Relaxed structures: P6/mmm SrAg5(0001) on R-3 MgPSe3(0001)

4 cells of SrAg5(0001) on 3 of MgPSe3(0001), with [2-1-10] along [10-10]; the film is strained by −2.8% and −2.8% in the plane and +2.5% along its normal. The learned potential PET-MAD placed the film on the substrate, for up to three pairs of terminations. DFT then relaxed up to 6 Å on each side of the interface, with the rest of the substrate held and the rest of the film rigid, and the same atoms of each slab alone.

The interface (60 Ag, 18 Mg, 18 P, 54 Se and 12 Sr atoms), relaxed in r2SCAN+rVV10:
162
Lattice="0 11.0709 0 -9.5877 -5.5354 0 0 0 44.8" pbc="T T F"
Se -8.503 -3.698 6.9
Se -5.344 -1.861 6.9
Se -8.533 0.018 6.9
Se -2.141 0.018 6.9
Se -5.307 1.837 6.9
Se -8.54 3.675 6.9
Se -2.148 3.675 6.9
Se -5.337 5.553 6.9
Se -2.111 7.373 6.9
P -6.393 -3.691 7.502
P -3.197 1.844 7.502
P -0.001 7.38 7.502
Mg -3.2 -1.844 8.607
Mg -6.395 0.001 8.624
Mg -0.004 0.001 8.624
Mg -6.395 3.691 8.607
Mg -0.004 3.691 8.607
Mg -3.2 5.537 8.624
P -6.393 -3.688 9.716
P -3.197 1.847 9.716
P -0.001 7.382 9.716
Se -7.456 -1.867 10.321
Se -4.244 0.017 10.322
Se -7.48 1.856 10.325
Se -1.088 1.856 10.325
Se -4.26 3.669 10.321
Se -7.44 5.552 10.322
Se -1.048 5.552 10.322
Se -4.284 7.391 10.325
Se -1.065 9.204 10.321
Se -8.553 -3.698 13.608
Se -5.318 -1.815 13.608
Se -8.501 -0.022 13.608
Se -2.109 -0.022 13.608
Se -5.357 1.837 13.608
Se -8.514 3.72 13.608
Se -2.122 3.72 13.608
Se -5.305 5.513 13.608
Se -2.161 7.373 13.608
P -6.392 0 14.212
P 0 0 14.212
P -3.196 5.535 14.212
Mg -6.392 -3.69 15.295
Mg -3.196 -1.845 15.345
Mg -3.196 1.845 15.295
Mg -6.392 3.69 15.345
Mg 0 3.69 15.345
Mg 0 7.381 15.295
P -6.392 0 16.428
P 0 0 16.428
P -3.196 5.535 16.428
Se -7.427 -1.837 17.032
Se -4.283 0.022 17.032
Se -7.465 1.815 17.032
Se -1.073 1.815 17.032
Se -4.231 3.698 17.032
Se -7.479 5.558 17.032
Se -1.087 5.558 17.032
Se -4.269 7.351 17.032
Se -1.035 9.234 17.032
Se -5.314 1.862 20.192
Se -8.483 3.659 20.19
Se -8.483 -3.694 20.306
Se -8.539 -0.044 20.302
Se -2.123 3.685 20.31
Se -5.327 5.528 20.263
Se -5.221 -1.879 20.42
Se -2.162 -0.073 20.409
Se -2.169 7.444 20.42
P -6.379 3.678 20.798
P -0.004 3.647 20.886
P -3.171 9.232 21.352
Mg -6.348 -0.031 21.886
Mg -3.229 1.796 21.938
Mg -9.579 5.459 21.916
Mg -0.02 7.38 21.905
Mg -3.185 5.593 21.982
Mg -6.317 7.403 21.997
P -6.383 3.667 23.016
P -0.007 3.639 23.096
Se -7.447 1.818 23.623
Se -4.463 0.204 23.697
Se -1.079 1.77 23.692
Se -4.248 3.716 23.693
Se -7.416 5.536 23.687
Se -4.321 7.231 23.746
Se -0.752 9.145 23.696
Se -7.484 -1.863 23.835
Se -1.039 5.481 23.84
P -3.133 -1.777 23.988
Ag -7.374 -3.553 26.311
Ag -5.759 -0.835 26.299
Ag -7.328 1.995 26.329
Ag -0.954 1.962 26.348
Ag -5.777 4.685 26.335
Ag -2.526 4.723 26.312
Ag -0.985 7.474 26.301
Ag -2.61 -0.895 26.371
Sr -4.132 1.923 26.362
Sr -8.993 4.724 26.367
Sr -8.939 -0.79 26.593
Sr -4.173 7.467 26.783
Ag -6.542 0.585 28.638
Ag -1.768 0.557 28.615
Ag -8.945 1.972 28.638
Ag -8.955 -3.591 28.66
Ag -6.564 -2.184 28.665
Ag -4.168 -0.802 28.714
Ag -6.549 3.345 28.651
Ag -1.766 3.329 28.659
Ag -4.149 4.71 28.663
Ag -6.567 6.106 28.662
Ag -1.744 6.104 28.669
Ag -1.745 8.87 28.713
Ag -7.345 -3.565 30.986
Ag -5.797 -0.823 30.997
Ag -2.528 -0.764 30.997
Ag -0.984 1.914 30.982
Ag -7.346 1.964 30.98
Sr -4.167 1.957 31.032
Sr -8.94 4.716 31.032
Ag -5.767 4.698 30.986
Ag -2.548 4.733 30.988
Ag -0.945 7.45 30.998
Sr -8.963 -0.836 31.059
Sr -4.152 7.494 31.094
Ag -8.951 -3.583 33.335
Ag -6.554 -2.199 33.335
Ag -4.157 -0.815 33.335
Ag -6.554 0.568 33.335
Ag -1.76 0.568 33.335
Ag -8.951 1.952 33.335
Ag -6.554 3.336 33.335
Ag -1.76 3.336 33.335
Ag -4.157 4.72 33.335
Ag -6.554 6.104 33.335
Ag -1.76 6.104 33.335
Ag -1.76 8.871 33.335
Ag -7.349 -3.58 35.64
Ag -5.754 -0.809 35.641
Ag -2.555 -0.812 35.64
Ag -7.349 1.955 35.64
Ag -0.96 1.958 35.641
Ag -5.754 4.726 35.641
Ag -2.555 4.723 35.64
Ag -0.96 7.494 35.641
Sr -8.947 -0.813 35.759
Sr -4.154 1.955 35.759
Sr -8.947 4.723 35.759
Sr -4.154 7.491 35.759
Ag -8.958 -3.582 37.956
Ag -6.565 -2.194 37.954
Ag -4.164 -0.815 37.956
Ag -6.561 0.571 37.952
Ag -1.772 0.574 37.954
Ag -8.958 1.953 37.956
Ag -6.565 3.342 37.954
Ag -1.768 3.339 37.952
Ag -4.164 4.721 37.956
Ag -6.561 6.107 37.952
Ag -1.772 6.109 37.954
Ag -1.768 8.874 37.952

The strained slab of P6/mmm SrAg5(0001) alone (60 Ag and 12 Sr atoms), relaxed in r2SCAN+rVV10:
72
Lattice="0 11.0709 0 -9.5877 -5.5354 0 0 0 25.6" pbc="T T F"
Ag -7.343 -3.575 6.987
Ag -5.752 -0.817 6.986
Ag -2.545 -0.811 6.987
Ag -7.343 1.957 6.986
Ag -0.955 1.95 6.986
Ag -5.746 4.718 6.986
Ag -2.552 4.725 6.986
Ag -0.955 7.49 6.986
Sr -8.946 -0.812 7.207
Sr -4.149 1.953 7.207
Sr -8.94 4.723 7.209
Sr -4.149 7.491 7.206
Ag -8.942 -3.581 9.346
Ag -6.545 -2.198 9.339
Ag -4.149 -0.813 9.344
Ag -6.546 0.57 9.346
Ag -1.751 0.57 9.339
Ag -8.942 1.954 9.346
Ag -6.545 3.338 9.338
Ag -1.752 3.337 9.345
Ag -4.149 4.722 9.347
Ag -6.545 6.105 9.345
Ag -1.752 6.105 9.337
Ag -1.752 8.873 9.347
Ag -7.333 -3.566 11.666
Sr -8.94 -0.815 11.695
Ag -5.754 -0.831 11.666
Ag -2.541 -0.798 11.666
Ag -0.961 1.937 11.666
Ag -7.333 1.97 11.666
Sr -4.147 1.954 11.696
Sr -8.942 4.721 11.696
Ag -5.756 4.704 11.666
Ag -2.539 4.738 11.666
Sr -4.147 7.488 11.696
Ag -0.961 7.471 11.666
Ag -8.94 -3.583 14.003
Ag -6.543 -2.199 14.003
Ag -4.146 -0.816 14.003
Ag -6.543 0.568 14.003
Ag -1.749 0.568 14.003
Ag -8.94 1.952 14.003
Ag -6.543 3.336 14.003
Ag -1.749 3.336 14.003
Ag -4.146 4.72 14.003
Ag -6.543 6.104 14.003
Ag -1.749 6.104 14.003
Ag -1.749 8.871 14.003
Ag -7.338 -3.58 16.308
Ag -5.743 -0.809 16.308
Ag -2.545 -0.812 16.308
Ag -7.338 1.955 16.308
Ag -0.949 1.958 16.308
Ag -5.743 4.726 16.308
Ag -2.545 4.723 16.308
Ag -0.949 7.494 16.308
Sr -8.937 -0.813 16.427
Sr -4.143 1.955 16.427
Sr -8.937 4.723 16.427
Sr -4.143 7.491 16.427
Ag -8.947 -3.582 18.623
Ag -6.555 -2.194 18.622
Ag -4.154 -0.815 18.623
Ag -6.551 0.571 18.62
Ag -1.761 0.574 18.622
Ag -8.947 1.953 18.623
Ag -6.555 3.342 18.622
Ag -1.757 3.339 18.62
Ag -4.154 4.721 18.623
Ag -6.551 6.107 18.62
Ag -1.761 6.109 18.622
Ag -1.757 8.874 18.62

The interface (60 Ag, 18 Mg, 18 P, 54 Se and 12 Sr atoms), relaxed in r2SCAN+rVV10:
162
Lattice="0 11.0709 0 -9.5877 -5.5354 0 0 0 44.8" pbc="T T F"
Se -8.503 -3.698 6.779
Se -5.344 -1.861 6.78
Se -8.533 0.018 6.78
Se -2.141 0.018 6.78
Se -5.307 1.837 6.779
Se -8.54 3.675 6.78
Se -2.148 3.675 6.78
Se -5.337 5.553 6.78
Se -2.111 7.373 6.779
P -6.393 -3.691 7.382
P -3.197 1.844 7.382
P -0.001 7.38 7.382
Mg -3.2 -1.844 8.486
Mg -6.395 0.001 8.504
Mg -0.004 0.001 8.504
Mg -6.395 3.691 8.486
Mg -0.004 3.691 8.486
Mg -3.2 5.537 8.504
P -6.393 -3.688 9.595
P -3.197 1.847 9.595
P -0.001 7.382 9.595
Se -7.456 -1.867 10.2
Se -4.244 0.017 10.201
Se -7.48 1.856 10.204
Se -1.088 1.856 10.204
Se -4.26 3.669 10.2
Se -7.44 5.552 10.201
Se -1.048 5.552 10.201
Se -4.284 7.391 10.204
Se -1.065 9.204 10.2
Se -8.553 -3.698 13.488
Se -5.318 -1.815 13.488
Se -8.501 -0.022 13.488
Se -2.109 -0.022 13.488
Se -5.357 1.837 13.488
Se -8.514 3.72 13.488
Se -2.122 3.72 13.488
Se -5.305 5.513 13.488
Se -2.161 7.373 13.488
P -6.392 0 14.092
P 0 0 14.092
P -3.196 5.535 14.092
Mg -6.392 -3.69 15.175
Mg -3.196 -1.845 15.224
Mg -3.196 1.845 15.175
Mg -6.392 3.69 15.224
Mg 0 3.69 15.224
Mg 0 7.381 15.175
P -6.392 0 16.307
P 0 0 16.307
P -3.196 5.535 16.307
Se -7.427 -1.837 16.911
Se -4.283 0.022 16.911
Se -7.465 1.815 16.911
Se -1.073 1.815 16.911
Se -4.231 3.698 16.911
Se -7.479 5.558 16.911
Se -1.087 5.558 16.911
Se -4.269 7.351 16.911
Se -1.035 9.234 16.911
Se -8.519 -3.675 20.216
Se -5.314 -1.852 20.232
Se -8.541 -0.002 20.238
Se -2.153 -0.009 20.226
Se -5.326 1.85 20.195
Se -8.526 3.674 20.194
Se -2.127 3.684 20.216
Se -5.341 5.541 20.188
Se -2.131 7.403 20.232
P -3.199 -1.843 20.847
P -6.397 3.691 20.764
P -0.007 3.687 20.831
Mg -6.391 -3.684 21.922
Mg -6.39 -0.009 21.918
Mg -0.01 0.001 21.895
Mg -3.196 1.843 21.915
Mg -3.198 5.544 21.904
Mg -0.015 7.382 21.938
P -6.394 3.696 22.968
P -3.199 -1.841 23.068
P -0.002 3.695 23.054
Se -7.453 1.849 23.639
Se -4.262 3.694 23.627
Se -7.473 5.535 23.624
Se -7.441 -1.852 23.709
Se -4.263 0.004 23.667
Se -1.069 1.837 23.682
Se -1.096 5.545 23.709
Se -4.261 7.379 23.665
Se -1.069 9.242 23.667
Ag -7.211 -3.207 26.381
Ag -4.808 -1.833 26.409
Ag -7.212 -0.458 26.394
Ag -2.414 -0.451 26.405
Ag -0.02 0.946 26.391
Ag -7.211 2.309 26.383
Ag -2.401 2.32 26.393
Ag -4.799 3.703 26.393
Ag -7.211 5.096 26.389
Ag -2.4 5.086 26.378
Ag -0.02 6.461 26.393
Ag -2.414 7.854 26.411
Sr -4.81 0.938 28.585
Sr -0.013 3.703 28.639
Sr -4.811 6.469 28.58
Sr -0.017 9.236 28.581
Ag -8 -4.588 28.683
Ag -6.409 -1.844 28.698
Ag -3.208 -1.822 28.706
Ag -8.002 0.942 28.685
Ag -1.619 0.925 28.698
Ag -6.417 3.692 28.667
Ag -3.199 3.717 28.684
Ag -1.623 6.458 28.698
Ag -7.202 -3.22 31.006
Ag -4.809 -1.831 31.007
Ag -7.205 -0.447 30.999
Ag -2.411 -0.447 31.014
Ag -0.013 0.935 31
Ag -7.206 2.32 30.995
Ag -2.413 2.32 31
Ag -4.811 3.701 30.987
Ag -7.207 5.084 30.988
Ag -2.418 5.089 31.009
Ag -0.015 6.473 30.999
Ag -2.411 7.855 31.005
Ag -8.005 -4.6 33.336
Ag -6.407 -1.832 33.336
Ag -3.211 -1.832 33.336
Ag -8.005 0.935 33.336
Sr -4.809 0.935 33.336
Ag -1.613 0.935 33.336
Ag -6.407 3.703 33.336
Ag -3.211 3.703 33.336
Sr -0.015 3.703 33.336
Sr -4.809 6.471 33.336
Ag -1.613 6.471 33.336
Sr -0.015 9.239 33.336
Ag -7.207 -3.219 35.67
Ag -4.809 -1.831 35.671
Ag -7.208 -0.451 35.67
Ag -2.414 -0.451 35.67
Ag -0.016 0.936 35.671
Ag -7.207 2.317 35.67
Ag -2.414 2.317 35.67
Ag -4.809 3.704 35.671
Ag -7.208 5.085 35.67
Ag -2.414 5.085 35.67
Ag -0.016 6.472 35.671
Ag -2.414 7.852 35.67
Sr -4.812 0.939 37.793
Sr -0.018 3.707 37.793
Sr -4.812 6.474 37.793
Sr -0.018 9.242 37.793
Ag -8.01 -4.599 38.046
Ag -6.412 -1.827 38.038
Ag -3.216 -1.831 38.046
Ag -8.01 0.937 38.046
Ag -1.619 0.941 38.038
Ag -6.412 3.709 38.038
Ag -3.216 3.705 38.046
Ag -1.619 6.477 38.038

The strained slab of P6/mmm SrAg5(0001) alone (60 Ag and 12 Sr atoms), relaxed in r2SCAN+rVV10:
72
Lattice="0 11.0709 0 -9.5877 -5.5354 0 0 0 25.6" pbc="T T F"
Ag -7.207 -3.217 6.976
Ag -4.811 -1.832 6.978
Ag -7.208 -0.449 6.978
Ag -2.413 -0.449 6.976
Ag -0.017 0.936 6.977
Ag -7.207 2.319 6.976
Ag -2.414 2.318 6.977
Ag -4.811 3.704 6.978
Ag -7.208 5.086 6.977
Ag -2.413 5.086 6.976
Ag -0.017 6.471 6.977
Ag -2.415 7.854 6.978
Sr -4.811 0.936 9.099
Sr -0.016 3.703 9.098
Sr -4.811 6.47 9.098
Sr -0.017 9.239 9.097
Ag -7.999 -4.589 9.28
Ag -6.415 -1.845 9.281
Ag -3.206 -1.82 9.281
Ag -8 0.948 9.281
Ag -1.621 0.923 9.281
Ag -6.416 3.691 9.281
Ag -3.205 3.715 9.281
Ag -1.621 6.458 9.281
Ag -7.206 -3.217 11.591
Ag -4.809 -1.833 11.581
Ag -7.206 -0.449 11.58
Ag -2.412 -0.449 11.591
Ag -0.015 0.935 11.581
Ag -7.206 2.319 11.591
Ag -2.412 2.319 11.581
Ag -4.809 3.703 11.58
Ag -7.206 5.087 11.581
Ag -2.412 5.087 11.591
Ag -0.015 6.471 11.581
Ag -2.412 7.854 11.58
Ag -8.003 -4.601 13.917
Ag -6.405 -1.833 13.917
Ag -3.209 -1.833 13.917
Ag -8.003 0.935 13.917
Sr -4.807 0.935 13.917
Ag -1.611 0.935 13.917
Ag -6.405 3.702 13.917
Ag -3.209 3.702 13.917
Sr -0.013 3.702 13.917
Sr -4.807 6.47 13.917
Ag -1.611 6.47 13.917
Sr -0.013 9.238 13.917
Ag -7.205 -3.219 16.251
Ag -4.807 -1.832 16.252
Ag -7.205 -0.451 16.251
Ag -2.411 -0.452 16.251
Ag -0.013 0.936 16.252
Ag -7.205 2.316 16.251
Ag -2.411 2.316 16.251
Ag -4.807 3.704 16.252
Ag -7.205 5.084 16.251
Ag -2.411 5.084 16.251
Ag -0.013 6.471 16.252
Ag -2.411 7.852 16.251
Sr -4.809 0.938 18.374
Sr -0.016 3.706 18.374
Sr -4.809 6.474 18.374
Sr -0.016 9.241 18.374
Ag -8.008 -4.599 18.627
Ag -6.41 -1.827 18.619
Ag -3.214 -1.831 18.627
Ag -8.008 0.936 18.627
Ag -1.616 0.94 18.619
Ag -6.41 3.708 18.619
Ag -3.214 3.704 18.627
Ag -1.616 6.476 18.619
